Relaxed structures: MgBr2 on ZrS3

In the stack, the two sheets are strained by up to about 3% to share a cell.

The stack (Br24Mg12S48Zr16), relaxed in r2SCAN+rVV10:
100
Lattice="7.4613 0 0 3.7307 20.2481 0 0 0 26.4147" pbc="T T F"
S 0.932 0.788 7.02
S 4.663 0.788 7.02
S 0.933 2.849 7.014
S 4.664 2.849 7.014
S 4.663 5.849 7.02
S 8.393 5.849 7.02
S 4.664 7.91 7.013
S 8.395 7.91 7.013
S 4.663 10.912 7.02
S 8.393 10.912 7.02
S 4.664 12.973 7.013
S 8.395 12.973 7.013
S 4.663 15.973 7.019
S 8.393 15.973 7.019
S 4.664 18.034 7.013
S 8.394 18.034 7.013
Zr 2.798 1.822 8.563
Zr 6.529 1.822 8.563
Zr 2.799 6.883 8.562
Zr 6.529 6.883 8.562
Zr 2.799 11.946 8.562
Zr 6.529 11.946 8.562
Zr 6.529 17.007 8.561
Zr 10.26 17.007 8.561
S 2.796 4.353 9.503
S 6.526 4.353 9.503
S 2.798 9.416 9.496
S 6.528 9.416 9.496
S 2.798 14.476 9.5
S 6.528 14.476 9.5
S 6.527 19.539 9.498
S 10.258 19.539 9.498
S 0.931 1.822 10.415
S 4.662 1.822 10.415
S 4.662 6.883 10.413
S 8.393 6.883 10.413
S 4.662 11.947 10.414
S 8.393 11.947 10.414
S 4.662 17.006 10.413
S 8.393 17.006 10.413
Zr 4.664 9.419 11.346
Zr 8.395 9.419 11.346
Zr 4.662 19.537 11.348
Zr 8.393 19.537 11.348
Zr 0.929 4.353 11.357
Zr 4.66 4.353 11.357
Zr 4.665 14.475 11.352
Zr 8.396 14.475 11.352
S 2.805 0.322 12.885
S 6.535 0.322 12.885
S 2.795 3.327 12.91
S 6.525 3.327 12.91
S 2.79 5.388 12.897
S 6.52 5.388 12.897
S 2.81 8.383 12.874
S 6.541 8.383 12.874
S 2.788 10.444 12.9
S 6.518 10.444 12.9
S 2.797 13.452 12.908
S 6.527 13.452 12.908
S 6.534 15.513 12.885
S 10.265 15.513 12.885
S 6.516 18.509 12.894
S 10.246 18.509 12.894
Br 2.17 1.303 16.405
Br 5.901 1.303 16.405
Br 4.045 4.673 16.396
Br 7.776 4.673 16.396
Br 2.17 8.049 16.406
Br 5.901 8.049 16.406
Br 4.05 11.426 16.394
Br 7.78 11.426 16.394
Br 5.895 14.798 16.411
Br 9.626 14.798 16.411
Br 4.052 18.174 16.394
Br 7.783 18.174 16.394
Mg 0.319 0.182 17.916
Mg 4.05 0.182 17.916
Mg 2.165 3.555 17.92
Mg 5.895 3.555 17.92
Mg 4.05 6.937 17.916
Mg 7.78 6.937 17.916
Mg 2.187 10.308 17.912
Mg 5.918 10.308 17.912
Mg 4.03 13.677 17.922
Mg 7.761 13.677 17.922
Mg 5.915 17.062 17.915
Mg 9.646 17.062 17.915
Br 4.035 2.417 19.424
Br 7.766 2.417 19.424
Br 2.18 5.791 19.418
Br 5.91 5.791 19.418
Br 4.041 9.169 19.421
Br 7.771 9.169 19.421
Br 5.903 12.538 19.424
Br 9.634 12.538 19.424
Br 4.043 15.919 19.42
Br 7.773 15.919 19.42
Br 5.908 19.291 19.421
Br 9.639 19.291 19.421
